Relaxed point defects in Mg3Zn7Li10N10 (P-4m2)

Each is one defect in a periodic cell, named by the atoms that it adds and removes. Nearby atoms may have rearranged, and its site needn't be the most stable one. Unless it was free, the lattice is the bulk crystal's, which may come from another functional.

One N vacancy (Li80Mg24N79Zn56, charge +3), relaxed in r2SCAN:
239
Lattice="6.9185 6.9185 0 -6.9185 6.9185 0 0 0 24.435" pbc="T T T"
N -0.001 1.729 1.246
N -3.46 5.187 1.247
N 0 5.19 1.248
N 3.46 5.189 1.247
N -3.458 8.649 1.248
N 3.458 8.649 1.248
N 0 12.108 1.248
N 0.001 8.647 1.251
Mg 1.731 1.73 2.452
Li -3.457 3.459 2.478
Li 0.001 3.461 2.452
Li 3.457 3.46 2.477
Mg -5.187 5.187 2.457
Mg -1.732 5.191 2.456
Mg 1.732 5.189 2.455
Mg 5.188 5.187 2.457
Li -3.46 6.917 2.477
Li 0 6.919 2.477
Li 3.462 6.918 2.477
Mg -1.73 8.647 2.461
Mg 1.731 8.648 2.462
Mg 5.187 8.648 2.453
Li 0 10.376 2.477
Li 0 13.835 2.452
N -1.733 3.46 3.701
N 1.734 3.46 3.703
N -5.186 6.918 3.701
N -1.731 6.918 3.711
N 1.731 6.916 3.71
N 5.186 6.917 3.702
N -1.732 10.378 3.711
N 1.732 10.378 3.711
Zn 0 3.462 4.842
Zn 0 13.835 4.842
Li -1.729 1.73 4.929
Li 1.729 1.73 4.929
Li -1.729 5.189 4.941
Li 1.729 5.189 4.942
Zn -3.459 6.92 4.887
Zn 0 6.923 4.885
Zn 3.459 6.919 4.888
Li -1.73 8.647 4.95
Li 1.73 8.646 4.949
Zn -3.458 10.376 4.888
Zn 0 10.371 4.885
Zn 3.458 10.375 4.887
Li -1.728 12.106 4.941
Li 1.728 12.106 4.941
N 0 1.73 6.14
N -3.459 5.187 6.182
N 0 5.19 6.167
N 3.459 5.187 6.183
N -3.467 8.648 6.171
N 0 8.647 6.172
N 3.466 8.648 6.171
N 0 12.107 6.166
Li 0 0.012 7.223
Li -0.001 3.446 7.224
Zn -1.721 1.729 7.315
Zn 1.72 1.73 7.315
Li -3.456 3.456 7.326
Li 3.455 3.456 7.327
Zn -1.725 5.217 7.342
Zn 1.724 5.218 7.342
Li -3.462 6.919 7.325
Li 0 6.936 7.322
Li 3.463 6.92 7.326
Li 0 10.36 7.32
Zn -1.725 12.077 7.342
Zn 1.725 12.077 7.341
Zn -1.736 8.648 7.355
Zn 1.736 8.648 7.355
N -1.713 3.443 8.607
N 1.712 3.443 8.607
N -5.207 6.934 8.605
N -1.74 6.919 8.6
N 1.74 6.919 8.6
N 5.207 6.934 8.607
N -1.741 10.376 8.6
N 1.74 10.376 8.6
Zn -0.001 3.737 9.583
Zn 0.001 13.561 9.583
Li -5.13 8.648 9.728
Li 5.127 8.648 9.73
Zn -3.452 3.454 9.78
Zn 3.451 3.455 9.781
Li -5.12 5.135 9.8
Li 5.118 5.134 9.801
Li -1.801 5.242 9.8
Li 1.799 5.242 9.801
Zn -3.468 6.921 9.779
Zn 0 6.938 9.763
Zn 3.467 6.921 9.78
Li -1.733 8.647 9.791
Li 1.733 8.647 9.791
Zn 0 10.356 9.762
N -3.46 5.188 11.006
N -0.001 5.159 11.004
N 3.459 5.188 11.007
N -3.489 8.648 11.007
N -0.001 8.648 11.004
N 3.487 8.647 11.008
N -0.001 12.139 11.003
Li -3.511 3.525 12.205
Li 3.51 3.525 12.206
Zn -5.191 5.196 12.221
Zn -1.73 5.182 12.221
Zn 1.728 5.182 12.222
Zn 5.189 5.197 12.222
Li -3.407 6.852 12.204
Li -0.001 6.915 12.22
Li 3.406 6.852 12.206
Zn -1.71 8.648 12.241
Zn 1.709 8.649 12.242
Li -0.001 10.383 12.22
Li 0 3.522 12.284
Li 0 13.774 12.283
Zn -4.92 8.649 12.419
Zn 4.919 8.648 12.419
N -1.714 3.442 13.406
N 1.713 3.441 13.407
N -5.205 6.938 13.404
N -1.727 6.909 13.412
N 1.727 6.908 13.412
N 5.205 6.938 13.406
N -1.729 10.388 13.411
N 1.728 10.389 13.412
Zn 0 0.01 14.706
Zn 0 3.449 14.708
Li -5.191 5.193 14.653
Li -1.726 5.189 14.656
Li 1.726 5.187 14.656
Li 5.191 5.192 14.654
Zn -3.431 6.924 14.676
Zn 0 6.914 14.667
Zn 3.43 6.923 14.676
Li -1.711 8.65 14.661
Li 1.711 8.65 14.66
Zn -3.432 10.374 14.676
Zn 0 10.385 14.666
Zn 3.432 10.374 14.676
Li -1.716 1.729 14.759
Li 1.715 1.729 14.759
N -3.46 5.19 15.827
N 0 5.182 15.838
N 3.46 5.189 15.828
N -3.459 8.649 15.842
N 0 8.649 15.838
N 3.458 8.649 15.842
N 0 12.116 15.838
N 0 1.729 15.869
Li 0 0.004 17.121
Li 0 3.458 17.122
Zn -1.728 5.19 17.086
Zn 1.727 5.19 17.086
Zn 5.192 5.191 17.087
Li -3.458 6.921 17.104
Li 0 6.919 17.098
Li 3.458 6.921 17.104
Zn -5.185 8.65 17.131
Zn -1.725 8.649 17.088
Zn 1.724 8.649 17.089
Zn 5.185 8.65 17.131
Li -3.457 10.378 17.104
Li 0 10.379 17.098
Li 3.457 10.378 17.104
Zn 1.726 12.109 17.086
N -1.733 3.464 18.28
N 1.732 3.464 18.28
N -5.188 6.916 18.279
N -1.729 6.918 18.27
N 1.729 6.918 18.27
N 5.188 6.916 18.28
N -1.731 10.381 18.271
N 1.73 10.381 18.27
Li -1.731 1.731 19.506
Li 1.731 1.731 19.506
Zn -3.461 3.462 19.541
Zn 0 3.464 19.546
Zn 3.461 3.462 19.541
Li -5.188 5.19 19.482
Li -1.731 5.19 19.482
Li 1.731 5.19 19.482
Li 5.188 5.19 19.483
Zn -3.458 6.918 19.539
Zn 0 6.919 19.536
Zn 3.458 6.918 19.54
Li -1.73 8.649 19.482
Li 1.73 8.649 19.483
Zn 0 10.379 19.535
Zn 0 13.835 19.547
N 0 1.73 20.739
N -3.459 5.189 20.736
N 0 5.191 20.735
N 3.459 5.189 20.736
N -3.46 8.649 20.736
N 0 8.649 20.733
N 3.46 8.65 20.736
N 0 12.108 20.736
Li 0.001 0.001 21.94
Li -3.459 3.46 21.939
Li 0 3.459 21.94
Li 3.46 3.46 21.938
Li -3.459 6.919 21.938
Li 0 6.918 21.935
Li 3.459 6.919 21.938
Li 0 10.379 21.935
Mg -1.73 1.73 21.974
Mg 1.731 1.73 21.974
Mg -5.188 5.189 21.967
Mg -1.73 5.19 21.967
Mg 1.73 5.189 21.967
Mg 5.189 5.189 21.967
Mg -1.729 8.649 21.967
Mg 1.73 8.648 21.967
N -1.73 3.46 23.195
N 1.731 3.46 23.195
N -5.189 6.919 23.195
N -1.729 6.919 23.194
N 1.729 6.918 23.195
N 5.19 6.919 23.195
N -1.73 10.378 23.195
N 1.73 10.378 23.194
Mg 0 -0.001 24.422
Li -1.73 1.73 24.429
Li 1.73 1.73 24.43
Mg -3.459 3.459 24.427
Mg 0.001 3.46 24.422
Mg 3.46 3.46 24.429
Li -5.189 5.189 24.428
Li -1.73 5.189 24.428
Li 1.73 5.189 24.428
Li 5.189 5.189 24.428
Mg -3.458 6.918 24.428
Mg 0 6.919 24.427
Mg 3.459 6.918 24.426
Li -1.73 8.648 24.431
Li 1.731 8.648 24.43
Mg 0 10.377 24.426

One N vacancy (Li80Mg24N79Zn56, charge +2, atomic moments summing to 0.5 μB), relaxed in r2SCAN:
239
Lattice="6.9185 6.9185 0 -6.9185 6.9185 0 0 0 24.435" pbc="T T T"
Li 1.73 8.648 -0.002
N 0 1.729 1.243
N -3.459 5.188 1.245
N 0 5.189 1.244
N 3.459 5.188 1.245
N -3.459 8.648 1.245
N 0 8.647 1.248
N 3.459 8.648 1.245
N 0 12.108 1.245
Mg -1.73 1.729 2.458
Li -3.458 3.458 2.482
Li 0 3.461 2.46
Li 3.458 3.459 2.482
Mg -1.73 5.19 2.461
Mg 1.73 5.19 2.46
Li -3.461 6.918 2.482
Li 0 6.918 2.483
Li 3.461 6.917 2.482
Mg -5.188 8.648 2.459
Mg -1.731 8.648 2.464
Mg 1.731 8.648 2.464
Li 0 10.376 2.483
Mg -1.731 12.105 2.461
Mg 1.73 12.105 2.461
Li 0 13.835 2.46
N -1.732 3.459 3.696
N 1.732 3.459 3.695
N -5.187 6.917 3.696
N -1.73 6.918 3.703
N 1.731 6.918 3.703
N 5.187 6.917 3.696
N -1.731 10.377 3.703
N 1.732 10.377 3.703
Zn 0 3.458 4.856
Li -1.728 5.188 4.946
Li 1.729 5.188 4.946
Zn -6.918 6.917 4.856
Zn -3.458 6.918 4.893
Zn 0 6.921 4.892
Zn 3.458 6.918 4.893
Li -5.187 8.647 4.94
Li 5.188 8.647 4.94
Zn -3.458 10.376 4.892
Zn 0 10.373 4.893
Zn 3.459 10.376 4.892
Li -1.729 12.107 4.946
Li 1.729 12.106 4.946
Li -1.729 8.647 4.953
Li 1.73 8.647 4.954
N 0 1.728 6.141
N -3.459 5.187 6.169
N 0 5.189 6.158
N 3.459 5.187 6.169
N -3.466 8.648 6.163
N 0 8.647 6.164
N 3.467 8.648 6.164
N 0 12.107 6.158
Li 0.001 0.009 7.249
Li 0 3.449 7.249
Zn -1.722 1.729 7.334
Zn 1.723 1.729 7.334
Li -3.455 3.459 7.33
Li 3.456 3.458 7.33
Zn -1.724 5.211 7.348
Zn 1.725 5.211 7.348
Li -3.462 6.918 7.329
Li 0 6.933 7.328
Li 3.463 6.918 7.33
Li 0 10.363 7.327
Zn -1.725 12.084 7.348
Zn 1.725 12.084 7.348
Zn -1.736 8.648 7.361
Zn 1.737 8.648 7.361
N -1.715 3.452 8.594
N 1.716 3.452 8.594
N -5.203 6.926 8.593
N -1.739 6.92 8.594
N 1.74 6.92 8.594
N 5.204 6.926 8.593
N -1.74 10.376 8.594
N 1.741 10.376 8.594
Zn 0.001 3.67 9.632
Zn 0.001 13.628 9.632
Zn -3.445 3.451 9.781
Zn 3.447 3.45 9.781
Li -5.131 5.143 9.796
Li 5.132 5.142 9.796
Li -1.788 5.236 9.796
Li 1.789 5.236 9.796
Zn -3.472 6.927 9.781
Zn 0.001 6.933 9.768
Zn 3.474 6.927 9.781
Li -5.178 8.649 9.767
Li -1.732 8.648 9.795
Li 1.733 8.648 9.795
Li 5.179 8.649 9.767
Zn 0.001 10.363 9.768
N -3.459 5.189 11.005
N 0.001 5.169 10.999
N 3.461 5.189 11.005
N -3.478 8.649 11.01
N 0.001 8.648 11.003
N 3.479 8.649 11.01
N 0.001 12.13 10.999
Li -3.508 3.517 12.208
Li 0.001 3.474 12.249
Li 3.51 3.517 12.208
Zn -5.195 5.205 12.219
Zn -1.723 5.175 12.219
Zn 1.725 5.175 12.219
Zn 5.196 5.205 12.22
Li -3.411 6.863 12.208
Li 0.001 6.913 12.219
Li 3.412 6.863 12.208
Zn -1.712 8.649 12.239
Zn 1.713 8.649 12.239
Li 0.001 10.385 12.219
Li 0.001 13.826 12.248
Zn -4.976 8.65 12.375
Zn 4.978 8.65 12.375
N -1.722 3.445 13.418
N 1.723 3.445 13.418
N -5.197 6.936 13.417
N -1.725 6.909 13.418
N 1.727 6.909 13.418
N 5.198 6.936 13.417
N -1.726 10.39 13.418
N 1.727 10.39 13.418
Zn 0.001 0.009 14.686
Li -1.719 1.731 14.733
Li 1.72 1.731 14.733
Zn 0.001 3.454 14.687
Li -5.188 5.195 14.651
Li -1.729 5.187 14.651
Li 1.73 5.186 14.651
Li 5.189 5.195 14.651
Zn -3.436 6.925 14.668
Zn 0.001 6.914 14.662
Zn 3.437 6.925 14.669
Li -1.713 8.651 14.657
Li 1.714 8.651 14.657
Zn -3.436 10.374 14.668
Zn 0.001 10.388 14.661
Zn 3.437 10.375 14.669
N -3.459 5.19 15.838
N 0.001 5.183 15.845
N 3.46 5.19 15.838
N 0.001 8.65 15.846
N 0.001 12.117 15.845
N 0.001 1.731 15.868
N -3.459 8.65 15.851
N 3.46 8.65 15.851
Li 0.001 0.002 17.108
Zn -1.731 1.731 17.115
Zn 1.732 1.731 17.116
Li -3.46 3.46 17.098
Li 0.001 3.461 17.11
Li 3.461 3.461 17.098
Zn -5.189 5.191 17.08
Zn -1.728 5.191 17.08
Zn 1.73 5.191 17.08
Zn 5.191 5.191 17.08
Li -3.458 6.92 17.099
Li 0.001 6.92 17.094
Li 3.459 6.92 17.099
Zn -1.725 8.65 17.082
Zn 1.727 8.65 17.082
Li 0.001 10.38 17.095
N -1.731 3.463 18.285
N 1.732 3.463 18.285
N -5.188 6.918 18.286
N -1.729 6.918 18.279
N 1.73 6.918 18.279
N 5.189 6.918 18.286
N -1.73 10.381 18.279
N 1.731 10.381 18.279
Zn 0 -0.001 19.54
Li -1.73 1.731 19.5
Li 1.731 1.731 19.5
Zn -3.461 3.461 19.536
Zn 0 3.462 19.539
Zn 3.462 3.462 19.536
Li -5.188 5.19 19.481
Li -1.73 5.19 19.481
Li 1.731 5.189 19.481
Li 5.189 5.191 19.481
Zn -3.457 6.919 19.535
Zn 0 6.919 19.533
Zn 3.458 6.918 19.536
Li -1.729 8.649 19.481
Li 1.73 8.649 19.481
Zn 0 10.379 19.532
N 0 1.73 20.744
N -3.459 5.189 20.742
N 0 5.19 20.742
N 3.459 5.189 20.742
N -3.46 8.649 20.743
N 0 8.648 20.74
N 3.46 8.649 20.743
N 0 12.108 20.742
Li 0 0 21.936
Li -3.46 3.46 21.936
Li 0 3.459 21.935
Li 3.46 3.459 21.936
Li -3.459 6.918 21.935
Li 0 6.918 21.934
Li 3.46 6.918 21.935
Li 0.001 10.378 21.934
Mg -1.73 1.73 21.972
Mg 1.73 1.73 21.973
Mg -5.189 5.188 21.967
Mg -1.73 5.189 21.967
Mg 1.73 5.189 21.967
Mg 5.189 5.189 21.967
Mg -1.729 8.648 21.968
Mg 1.73 8.649 21.967
N -1.731 3.46 23.196
N 1.731 3.46 23.196
N -5.189 6.918 23.196
N -1.729 6.919 23.196
N 1.729 6.919 23.196
N 5.189 6.919 23.196
N -1.73 10.378 23.196
N 1.73 10.378 23.197
Mg 0 -0.001 24.424
Li -1.73 1.73 24.432
Li 1.73 1.729 24.432
Mg -3.46 3.459 24.43
Mg 0 3.459 24.423
Mg 3.46 3.459 24.429
Li -5.189 5.189 24.431
Li -1.73 5.188 24.43
Li 1.73 5.189 24.43
Li 5.189 5.189 24.43
Mg -3.459 6.918 24.429
Mg 0 6.919 24.428
Mg 3.459 6.918 24.429
Li -1.73 8.648 24.432
Mg 0 10.377 24.429

One N vacancy (Li160Mg48N159Zn112, charge +1), relaxed in r2SCAN:
479
Lattice="13.837 0 0 0 13.837 0 0 0 24.435" pbc="T T T"
Mg 0 0 0.006
Mg 3.459 0 0.004
Mg 6.918 0 0.002
Mg 10.377 0 0.004
Li 1.73 1.73 0.009
Li 5.189 1.73 0.004
Li 8.648 1.73 0.004
Li 12.107 1.73 0.009
Mg 0 3.46 0.006
Mg 3.46 3.46 0.004
Mg 6.918 3.459 0.002
Mg 10.377 3.46 0.004
Li 1.73 5.189 0.003
Li 5.189 5.19 0.002
Li 8.648 5.19 0.002
Li 12.107 5.189 0.003
Mg 0 6.918 0
Mg 3.459 6.918 0.001
Mg 6.918 6.919 0.001
Mg 10.378 6.918 0.001
Li 1.73 8.648 0.001
Li 5.189 8.648 0.001
Li 8.648 8.648 0.001
Li 12.107 8.648 0.001
Mg 0 10.378 -0.001
Mg 3.459 10.378 0
Mg 6.918 10.378 0.001
Mg 10.378 10.378 0
Li 1.73 12.107 0.003
Li 5.189 12.107 0.002
Li 8.648 12.107 0.002
Li 12.107 12.107 0.003
N 0 1.73 1.241
N 3.459 1.729 1.24
N 6.918 1.73 1.239
N 10.378 1.729 1.24
N 0 5.19 1.239
N 3.459 5.189 1.239
N 6.918 5.189 1.239
N 10.378 5.189 1.239
N 0 8.648 1.237
N 3.459 8.648 1.238
N 6.918 8.648 1.238
N 10.378 8.648 1.238
N 0 12.107 1.239
N 3.459 12.107 1.239
N 6.918 12.107 1.239
N 10.378 12.107 1.239
Li 0 -0.001 2.5
Li 3.46 0 2.5
Li 6.918 0 2.499
Li 10.377 0 2.501
Mg 1.73 1.73 2.47
Mg 5.189 1.73 2.469
Mg 8.648 1.73 2.469
Mg 12.107 1.73 2.47
Li 0 3.46 2.501
Li 3.46 3.46 2.501
Li 6.918 3.46 2.5
Li 10.377 3.46 2.502
Mg 1.73 5.189 2.468
Mg 5.189 5.189 2.468
Mg 8.648 5.189 2.468
Mg 12.107 5.189 2.468
Li 0 6.919 2.498
Li 3.459 6.919 2.499
Li 6.918 6.919 2.498
Li 10.377 6.919 2.499
Mg 1.73 8.648 2.467
Mg 5.188 8.648 2.468
Mg 8.648 8.648 2.468
Mg 12.107 8.648 2.467
Li 0 10.377 2.499
Li 3.459 10.377 2.5
Li 6.918 10.378 2.499
Li 10.377 10.377 2.5
Mg 1.73 12.107 2.468
Mg 5.189 12.107 2.468
Mg 8.648 12.107 2.468
Mg 12.107 12.107 2.468
N 1.73 0 3.689
N 5.189 0 3.69
N 8.648 0 3.69
N 12.107 0 3.689
N 1.73 3.46 3.69
N 5.189 3.459 3.69
N 8.648 3.459 3.69
N 12.107 3.46 3.69
N 1.73 6.919 3.689
N 5.189 6.919 3.689
N 8.648 6.919 3.689
N 12.107 6.919 3.689
N 1.73 10.377 3.689
N 5.189 10.377 3.69
N 8.648 10.377 3.69
N 12.107 10.377 3.689
Zn 0 -0.001 4.905
Zn 3.46 0 4.909
Zn 6.918 0 4.908
Zn 10.377 0 4.91
Zn 0 3.46 4.907
Zn 3.46 3.46 4.911
Zn 6.918 3.459 4.91
Zn 10.377 3.46 4.911
Zn 0 6.919 4.906
Zn 3.46 6.919 4.909
Zn 6.918 6.918 4.907
Zn 10.377 6.919 4.909
Zn 0 10.377 4.907
Zn 3.46 10.377 4.911
Zn 6.918 10.378 4.909
Zn 10.377 10.377 4.911
Li 1.73 1.73 4.957
Li 5.189 1.73 4.96
Li 8.648 1.73 4.96
Li 12.107 1.73 4.958
Li 1.73 5.189 4.958
Li 5.189 5.189 4.959
Li 8.648 5.189 4.959
Li 12.107 5.189 4.958
Li 1.73 8.648 4.958
Li 5.189 8.648 4.959
Li 8.648 8.648 4.959
Li 12.107 8.648 4.958
Li 1.73 12.107 4.958
Li 5.189 12.107 4.959
Li 8.648 12.107 4.959
Li 12.107 12.107 4.958
N 0 1.729 6.146
N 3.46 1.729 6.149
N 6.918 1.729 6.15
N 10.377 1.729 6.149
N 0 5.19 6.147
N 3.46 5.189 6.149
N 6.918 5.189 6.149
N 10.377 5.189 6.149
N 0 8.647 6.147
N 3.46 8.647 6.149
N 6.918 8.647 6.149
N 10.377 8.647 6.149
N 0 12.108 6.146
N 3.46 12.108 6.149
N 6.918 12.108 6.149
N 10.377 12.108 6.149
Li 0 0 7.34
Li 3.46 0 7.346
Li 6.918 0 7.348
Li 10.377 0 7.346
Li 0 3.46 7.341
Li 3.46 3.459 7.347
Li 6.918 3.459 7.348
Li 10.377 3.459 7.347
Li 0 6.918 7.344
Li 3.46 6.918 7.347
Li 6.918 6.918 7.347
Li 10.377 6.918 7.347
Li 0 10.377 7.345
Li 3.46 10.378 7.347
Li 6.918 10.378 7.348
Li 10.377 10.378 7.347
Zn 1.729 1.728 7.362
Zn 5.19 1.728 7.369
Zn 8.647 1.728 7.369
Zn 12.108 1.728 7.362
Zn 1.729 5.191 7.364
Zn 5.19 5.191 7.368
Zn 8.647 5.191 7.368
Zn 12.108 5.191 7.364
Zn 1.729 8.647 7.366
Zn 5.19 8.646 7.368
Zn 8.647 8.646 7.368
Zn 12.108 8.646 7.366
Zn 1.729 12.108 7.364
Zn 5.19 12.109 7.368
Zn 8.647 12.109 7.368
Zn 12.108 12.108 7.364
N 1.729 0 8.577
N 5.188 0 8.582
N 8.649 0 8.582
N 12.108 0 8.577
N 1.729 3.459 8.577
N 5.188 3.459 8.582
N 8.649 3.459 8.582
N 12.108 3.459 8.577
N 1.729 6.918 8.579
N 5.189 6.918 8.581
N 8.648 6.918 8.581
N 12.108 6.918 8.579
N 1.729 10.378 8.579
N 5.189 10.378 8.581
N 8.648 10.378 8.581
N 12.108 10.378 8.579
Zn 3.458 -0.001 9.784
Zn 6.918 0 9.787
Zn 10.379 -0.001 9.784
Li 1.73 1.73 9.781
Li 5.189 1.73 9.794
Li 8.648 1.73 9.794
Li 12.107 1.73 9.782
Zn 0 3.461 9.772
Zn 3.458 3.46 9.784
Zn 6.919 3.46 9.787
Zn 10.379 3.46 9.784
Li 1.73 5.189 9.787
Li 5.189 5.189 9.793
Li 8.648 5.189 9.793
Li 12.107 5.189 9.787
Zn 0 6.92 9.779
Zn 3.459 6.919 9.785
Zn 6.918 6.919 9.786
Zn 10.378 6.919 9.785
Li 1.731 8.648 9.79
Li 5.19 8.648 9.792
Li 8.648 8.648 9.792
Li 12.106 8.648 9.79
Zn 0 10.375 9.78
Zn 3.459 10.376 9.785
Zn 6.918 10.377 9.785
Zn 10.378 10.377 9.785
Li 1.73 12.107 9.787
Li 5.189 12.107 9.793
Li 8.649 12.107 9.793
Li 12.107 12.107 9.788
Zn 0 13.835 9.771
N 0 1.729 11.002
N 3.455 1.729 11.013
N 6.918 1.729 11.013
N 10.382 1.729 11.013
N 0 5.188 11.007
N 3.455 5.186 11.013
N 6.918 5.188 11.011
N 10.382 5.186 11.013
N 0 8.647 11.006
N 3.459 8.647 11.008
N 6.919 8.648 11.007
N 10.378 8.648 11.008
N 0 12.109 11.007
N 3.455 12.11 11.013
N 6.919 12.109 11.011
N 10.382 12.11 11.013
Li 0 0 12.193
Li 3.461 -0.001 12.217
Li 6.918 -0.001 12.22
Li 10.376 -0.001 12.217
Zn 1.724 1.727 12.198
Zn 5.19 1.729 12.219
Zn 8.647 1.729 12.219
Zn 12.114 1.727 12.198
Li 0 3.458 12.192
Li 3.461 3.459 12.217
Li 6.918 3.46 12.219
Li 10.376 3.459 12.217
Zn 1.726 5.2 12.21
Zn 5.191 5.192 12.218
Zn 8.646 5.192 12.218
Zn 12.111 5.2 12.209
Li 0 6.923 12.211
Li 3.463 6.92 12.217
Li 6.918 6.92 12.217
Li 10.374 6.921 12.217
Zn 1.731 8.647 12.212
Zn 5.192 8.647 12.216
Zn 8.645 8.647 12.216
Zn 12.106 8.647 12.212
Li 0 10.372 12.211
Li 3.463 10.375 12.217
Li 6.918 10.377 12.217
Li 10.374 10.375 12.217
Zn 1.725 12.095 12.211
Zn 5.191 12.106 12.218
Zn 8.646 12.106 12.218
Zn 12.112 12.095 12.211
N 1.719 0.003 13.447
N 5.187 0 13.441
N 8.65 0.001 13.441
N 12.118 0.003 13.447
N 1.719 3.455 13.446
N 5.187 3.459 13.441
N 8.65 3.459 13.441
N 12.118 3.455 13.446
N 1.73 6.918 13.436
N 5.191 6.919 13.436
N 8.646 6.919 13.436
N 12.107 6.918 13.435
N 1.73 10.377 13.436
N 5.191 10.377 13.436
N 8.646 10.377 13.436
N 12.107 10.377 13.436
Li 1.796 1.73 14.599
Li 5.192 1.73 14.644
Li 8.645 1.73 14.644
Li 12.041 1.729 14.599
Zn 0 3.518 14.611
Li 1.748 5.205 14.642
Li 5.196 5.196 14.643
Li 8.641 5.196 14.643
Li 12.089 5.206 14.642
Zn 0 6.926 14.637
Zn 3.468 6.925 14.647
Zn 6.918 6.922 14.649
Zn 10.368 6.925 14.647
Li 1.735 8.647 14.641
Li 5.194 8.648 14.642
Li 8.642 8.648 14.642
Li 12.102 8.647 14.641
Zn 0 10.368 14.638
Zn 3.469 10.368 14.647
Zn 6.918 10.373 14.649
Zn 10.368 10.368 14.647
Li 1.748 12.089 14.643
Li 5.196 12.099 14.643
Li 8.641 12.099 14.643
Li 12.089 12.089 14.643
Zn 0 13.777 14.613
Zn 3.473 3.476 14.653
Zn 6.918 3.463 14.654
Zn 10.364 3.476 14.653
Zn 3.473 13.821 14.653
Zn 6.918 13.835 14.655
Zn 10.364 13.821 14.653
N 3.448 1.729 15.867
N 6.918 1.73 15.867
N 10.389 1.729 15.867
N 0 5.178 15.858
N 3.463 5.192 15.862
N 6.918 5.192 15.863
N 10.374 5.192 15.862
N 0 8.646 15.858
N 3.461 8.647 15.861
N 6.918 8.647 15.862
N 10.375 8.647 15.861
N 0 12.117 15.858
N 3.463 12.104 15.862
N 6.918 12.106 15.863
N 10.374 12.104 15.862
Zn 1.785 1.727 17.108
Zn 5.197 1.729 17.081
Zn 8.64 1.729 17.081
Zn 12.052 1.727 17.108
Li 0 3.525 17.136
Li 3.477 3.477 17.088
Li 6.918 3.465 17.09
Li 10.36 3.477 17.088
Zn 1.746 5.201 17.065
Zn 5.198 5.198 17.071
Zn 8.639 5.198 17.071
Zn 12.091 5.201 17.065
Li 0 6.92 17.089
Li 3.467 6.925 17.087
Li 6.918 6.924 17.09
Li 10.37 6.925 17.087
Zn 1.731 8.646 17.065
Zn 5.194 8.647 17.069
Zn 8.643 8.647 17.069
Zn 12.106 8.646 17.065
Li 0 10.374 17.088
Li 3.467 10.37 17.087
Li 6.918 10.372 17.088
Li 10.369 10.37 17.087
Zn 1.747 12.094 17.066
Zn 5.198 12.099 17.071
Zn 8.639 12.099 17.071
Zn 12.09 12.094 17.066
Li 0 13.769 17.136
Li 3.477 13.818 17.088
Li 6.918 13.832 17.091
Li 10.36 13.818 17.088
N 1.726 0.01 18.281
N 5.19 -0.001 18.29
N 8.647 0 18.29
N 12.111 0.01 18.28
N 1.726 3.447 18.28
N 12.11 3.448 18.281
N 5.19 3.46 18.29
N 8.647 3.46 18.29
N 1.729 6.914 18.285
N 5.19 6.919 18.29
N 8.647 6.919 18.29
N 12.108 6.914 18.285
N 1.729 10.38 18.285
N 5.191 10.376 18.289
N 8.646 10.376 18.289
N 12.108 10.38 18.285
Zn 0 0.003 19.55
Zn 3.473 0.002 19.536
Zn 10.364 0.002 19.536
Li 1.729 1.729 19.504
Li 5.195 1.73 19.483
Li 8.642 1.73 19.484
Li 12.108 1.729 19.504
Zn 0 3.454 19.549
Zn 3.473 3.456 19.535
Zn 6.918 3.462 19.534
Zn 10.363 3.456 19.535
Li 1.73 5.189 19.478
Li 5.192 5.192 19.479
Li 8.645 5.192 19.479
Li 12.106 5.189 19.478
Zn 0 6.918 19.528
Zn 3.462 6.919 19.528
Zn 6.918 6.92 19.531
Zn 10.375 6.919 19.528
Li 1.731 8.647 19.476
Li 5.191 8.648 19.478
Li 8.646 8.648 19.478
Li 12.106 8.647 19.476
Zn 0 10.377 19.526
Zn 3.463 10.376 19.525
Zn 6.918 10.375 19.53
Zn 10.374 10.376 19.525
Li 1.731 12.106 19.478
Li 5.192 12.104 19.479
Li 8.645 12.104 19.479
Li 12.106 12.106 19.478
Zn 6.918 13.835 19.535
N 3.458 1.729 20.747
N 6.918 1.73 20.747
N 10.379 1.729 20.747
N 0 5.184 20.743
N 3.457 5.185 20.741
N 6.918 5.189 20.747
N 10.379 5.185 20.742
N 0 8.648 20.741
N 3.459 8.648 20.743
N 6.918 8.648 20.746
N 10.378 8.648 20.743
N 0 12.112 20.742
N 3.457 12.111 20.741
N 6.918 12.108 20.746
N 10.38 12.111 20.741
N 0 1.729 20.751
Li 3.459 -0.001 21.943
Li 6.918 -0.001 21.941
Li 10.378 -0.001 21.943
Li 3.459 3.46 21.942
Li 6.918 3.46 21.94
Li 10.378 3.46 21.942
Li 0 6.919 21.938
Li 3.459 6.919 21.937
Li 6.918 6.919 21.939
Li 10.378 6.919 21.937
Li 0 10.377 21.936
Li 3.459 10.378 21.935
Li 6.918 10.377 21.938
Li 10.378 10.378 21.935
Li 0 0 21.95
Mg 1.731 1.73 21.98
Mg 5.19 1.73 21.974
Mg 8.647 1.73 21.973
Mg 12.106 1.73 21.98
Li 0 3.459 21.95
Mg 1.73 5.187 21.97
Mg 5.188 5.188 21.97
Mg 8.648 5.188 21.97
Mg 12.107 5.187 21.97
Mg 1.73 8.648 21.968
Mg 5.189 8.648 21.969
Mg 8.648 8.648 21.969
Mg 12.107 8.648 21.968
Mg 1.73 12.109 21.97
Mg 5.188 12.108 21.97
Mg 8.648 12.108 21.97
Mg 12.107 12.109 21.97
N 1.729 0 23.198
N 5.188 0 23.196
N 8.649 0 23.196
N 12.108 0 23.198
N 1.729 3.459 23.198
N 5.188 3.459 23.196
N 8.648 3.459 23.196
N 12.108 3.459 23.198
N 1.729 6.918 23.193
N 5.188 6.918 23.194
N 8.648 6.918 23.194
N 12.108 6.918 23.193
N 1.729 10.379 23.192
N 5.188 10.378 23.194
N 8.648 10.378 23.194
N 12.108 10.379 23.192
